Relaxed structures: P42/mnm GeO2(100) on P4/nmm BaHfN2(001)

4 cells of GeO2(100) on 3 of BaHfN2(001), with [001] along [110]; the film is strained by +1.4% and −0.6% in the plane and −0.4% along its normal. The learned potential PET-MAD placed the film on the substrate, for up to three pairs of terminations. DFT then relaxed up to 6 Å on each side of the interface, with the rest of the substrate held and the rest of the film rigid, and the same atoms of each slab alone.

The interface (18 Ba, 32 Ge, 18 Hf, 36 N and 64 O atoms), relaxed in r2SCAN+rVV10:
168
Lattice="4.1228 4.1228 0 -8.2456 4.1228 0 0 0 56" pbc="T T F"
Ba 0.004 2.057 6.571
Ba -4.119 6.18 6.571
Ba 0.004 6.18 6.571
N -6.191 4.116 6.92
N -2.068 4.116 6.92
N 2.055 4.116 6.92
Hf -6.185 4.12 8.883
Hf -2.062 4.12 8.883
Hf 2.061 4.12 8.883
N -2.06 2.059 9.606
N -4.123 4.122 9.604
N 0 4.122 9.604
N -6.183 6.182 9.606
N -2.06 6.182 9.606
N -4.123 8.244 9.604
Hf -4.122 2.061 10.316
Hf 0.001 2.061 10.316
Hf -4.122 6.184 10.316
N -4.123 2.061 12.294
N 0 2.061 12.294
N -4.123 6.184 12.294
Ba -6.184 4.123 12.512
Ba -2.061 4.123 12.512
Ba 2.061 4.123 12.512
Ba -4.123 2.061 15.043
Ba 0 2.061 15.043
Ba -4.123 6.184 15.043
N -6.184 4.123 15.261
N -2.061 4.123 15.261
N 2.061 4.123 15.261
Hf -6.184 4.123 17.241
Hf -2.061 4.123 17.241
Hf 2.061 4.123 17.241
N 0 0 17.955
N -2.061 2.061 17.955
N 2.061 2.061 17.955
N -4.123 4.123 17.955
N 0 4.123 17.955
N -2.061 6.184 17.955
Hf -4.123 2.061 18.67
Hf 0 2.061 18.67
Hf -4.123 6.184 18.67
N -4.123 2.061 20.65
N 0 2.061 20.65
N -4.123 6.184 20.65
Ba -6.184 4.123 20.867
Ba -2.061 4.123 20.867
Ba 2.061 4.123 20.867
Ba -4.123 2.061 23.399
Ba 0 2.061 23.399
Ba -4.123 6.184 23.399
N -6.184 4.123 23.617
N -2.061 4.123 23.617
N 2.061 4.123 23.617
Hf -6.184 4.122 25.607
Hf -2.062 4.124 25.61
Hf 2.061 4.125 25.611
N 0.001 0.005 26.285
N -2.059 2.068 26.285
N 2.059 2.066 26.279
N -4.124 4.124 26.275
N 0.001 4.124 26.281
N -2.061 6.189 26.279
Hf -4.122 2.062 27.024
Hf 0.001 2.064 27.028
Hf -4.125 6.184 27.016
N -4.123 2.102 28.976
N 0.025 2.096 28.988
N -4.15 6.233 28.967
Ba -6.226 4.099 29.485
Ba -2.021 4.006 29.572
Ba 2.073 4.001 29.584
O -2.385 2.468 32.019
O -0.348 4.481 32.01
O -5.553 5.554 32.034
O -3.443 7.657 32.033
Ge 1.029 5.202 33.035
Ge -4.125 6.231 33.013
Ge -0.99 3.099 33.071
Ge -6.177 4.163 33.094
O -1.308 1.353 33.82
O 0.755 3.418 33.824
O -4.402 4.451 33.804
O -2.342 6.511 33.804
O -1.883 3.993 34.394
O -7.039 5.025 34.427
O 0.172 6.059 34.388
O -4.975 7.084 34.394
Ge -3.548 3.6 35.243
Ge -1.491 5.658 35.244
Ge -0.46 0.503 35.256
Ge 1.607 2.57 35.257
O -0.035 2.144 36.088
O -5.189 3.176 36.075
O 2.03 4.203 36.087
O -3.126 5.235 36.081
O -2.606 2.651 36.573
O -0.542 4.715 36.573
O -5.695 5.746 36.58
O -3.636 7.803 36.579
Ge -0.976 3.084 37.439
Ge -6.129 4.115 37.439
Ge 1.086 5.145 37.439
Ge -4.068 6.176 37.439
O -1.416 1.467 38.309
O 0.645 3.529 38.309
O -4.508 4.559 38.309
O -2.447 6.621 38.309
O -1.932 4.045 38.76
O -7.085 5.076 38.76
O 0.13 6.106 38.76
O -5.024 7.137 38.76
Ge -0.461 0.506 39.629
Ge 1.601 2.567 39.629
Ge -3.553 3.598 39.629
Ge -1.491 5.659 39.629
O -0.021 2.125 40.498
O -5.174 3.156 40.498
O 2.041 4.186 40.498
O -3.113 5.217 40.498
O -2.597 2.641 40.951
O -0.536 4.703 40.951
O -5.689 5.733 40.951
O -3.628 7.795 40.951
Ge -0.976 3.084 41.819
Ge -6.129 4.115 41.819
Ge 1.086 5.145 41.819
Ge -4.068 6.176 41.819
O -1.416 1.467 42.688
O 0.645 3.529 42.688
O -4.508 4.559 42.688
O -2.447 6.621 42.688
O -1.932 4.045 43.14
O -7.085 5.076 43.14
O 0.13 6.106 43.14
O -5.024 7.137 43.14
Ge -0.461 0.506 44.009
Ge 1.601 2.567 44.009
Ge -3.553 3.598 44.009
Ge -1.491 5.659 44.009
O -0.029 2.137 44.862
O -5.182 3.168 44.862
O 2.033 4.198 44.862
O -3.121 5.229 44.862
O -2.606 2.654 45.352
O -0.544 4.715 45.352
O -5.698 5.746 45.352
O -3.636 7.807 45.352
Ge -0.974 3.082 46.199
Ge -6.128 4.113 46.199
Ge 1.087 5.144 46.199
Ge -4.066 6.174 46.199
O -1.363 1.41 47.016
O 0.698 3.471 47.016
O -4.455 4.502 47.016
O -2.394 6.564 47.016
O -1.82 3.93 47.617
O -6.973 4.96 47.617
O 0.242 5.991 47.617
O -4.912 7.022 47.617
Ge -0.519 0.563 48.398
Ge 1.542 2.624 48.398
Ge -3.611 3.655 48.398
Ge -1.55 5.717 48.398
O 0.148 1.957 49.365
O -5.005 2.988 49.365
O 2.21 4.019 49.365
O -2.944 5.05 49.365

The strained slab of P42/mnm GeO2(100) alone (32 Ge and 64 O atoms), relaxed in r2SCAN+rVV10:
96
Lattice="4.1228 4.1228 0 -8.2456 4.1228 0 0 0 30.72" pbc="T T F"
O -2.435 2.486 6.719
O -0.373 4.548 6.72
O -5.526 5.579 6.72
O -3.466 7.64 6.721
Ge -1.041 3.154 7.687
Ge -6.194 4.184 7.687
Ge 1.021 5.215 7.687
Ge -4.132 6.246 7.688
O -1.31 1.366 8.468
O 0.751 3.427 8.468
O -4.402 4.458 8.467
O -2.341 6.52 8.468
O -1.884 4 9.069
O -7.037 5.031 9.069
O 0.178 6.062 9.069
O -4.977 7.093 9.069
Ge -0.465 0.519 9.885
Ge 1.597 2.581 9.886
Ge -3.557 3.612 9.886
Ge -1.495 5.673 9.886
O -0.035 2.152 10.733
O -5.188 3.182 10.734
O 2.027 4.214 10.733
O -3.127 5.245 10.732
O -2.611 2.667 11.223
O -0.548 4.728 11.223
O -5.702 5.759 11.223
O -3.641 7.82 11.222
Ge -0.981 3.097 12.075
Ge -6.135 4.128 12.075
Ge 1.08 5.159 12.075
Ge -4.073 6.189 12.075
O -1.422 1.481 12.944
O 0.64 3.542 12.944
O -4.514 4.573 12.944
O -2.452 6.634 12.944
O -1.937 4.059 13.396
O -7.091 5.089 13.396
O 0.124 6.12 13.396
O -5.029 7.151 13.396
Ge -0.466 0.519 14.265
Ge 1.595 2.581 14.265
Ge -3.558 3.611 14.265
Ge -1.497 5.673 14.265
O -0.026 2.138 15.134
O -5.179 3.169 15.134
O 2.035 4.2 15.134
O -3.118 5.23 15.134
O -2.603 2.655 15.587
O -0.541 4.716 15.587
O -5.695 5.747 15.587
O -3.633 7.808 15.587
Ge -0.981 3.097 16.455
Ge -6.135 4.128 16.455
Ge 1.08 5.159 16.455
Ge -4.073 6.189 16.455
O -1.422 1.481 17.324
O 0.64 3.542 17.324
O -4.514 4.573 17.324
O -2.452 6.634 17.324
O -1.937 4.059 17.776
O -7.091 5.089 17.776
O 0.124 6.12 17.776
O -5.029 7.151 17.776
Ge -0.466 0.519 18.645
Ge 1.595 2.581 18.645
Ge -3.558 3.611 18.645
Ge -1.497 5.673 18.645
O -0.034 2.15 19.498
O -5.188 3.181 19.498
O 2.027 4.212 19.498
O -3.126 5.242 19.498
O -2.611 2.667 19.988
O -0.55 4.728 19.988
O -5.703 5.759 19.988
O -3.642 7.821 19.988
Ge -0.979 3.096 20.835
Ge -6.133 4.126 20.835
Ge 1.082 5.157 20.835
Ge -4.072 6.188 20.835
O -1.369 1.423 21.652
O 0.693 3.485 21.652
O -4.461 4.516 21.652
O -2.399 6.577 21.652
O -1.825 3.943 22.253
O -6.979 4.974 22.253
O 0.236 6.005 22.253
O -4.917 7.035 22.253
Ge -0.524 0.577 23.034
Ge 1.537 2.638 23.034
Ge -3.616 3.669 23.034
Ge -1.555 5.73 23.034
O 0.143 1.971 24.001
O -5.011 3.002 24.001
O 2.204 4.032 24.001
O -2.949 5.063 24.001
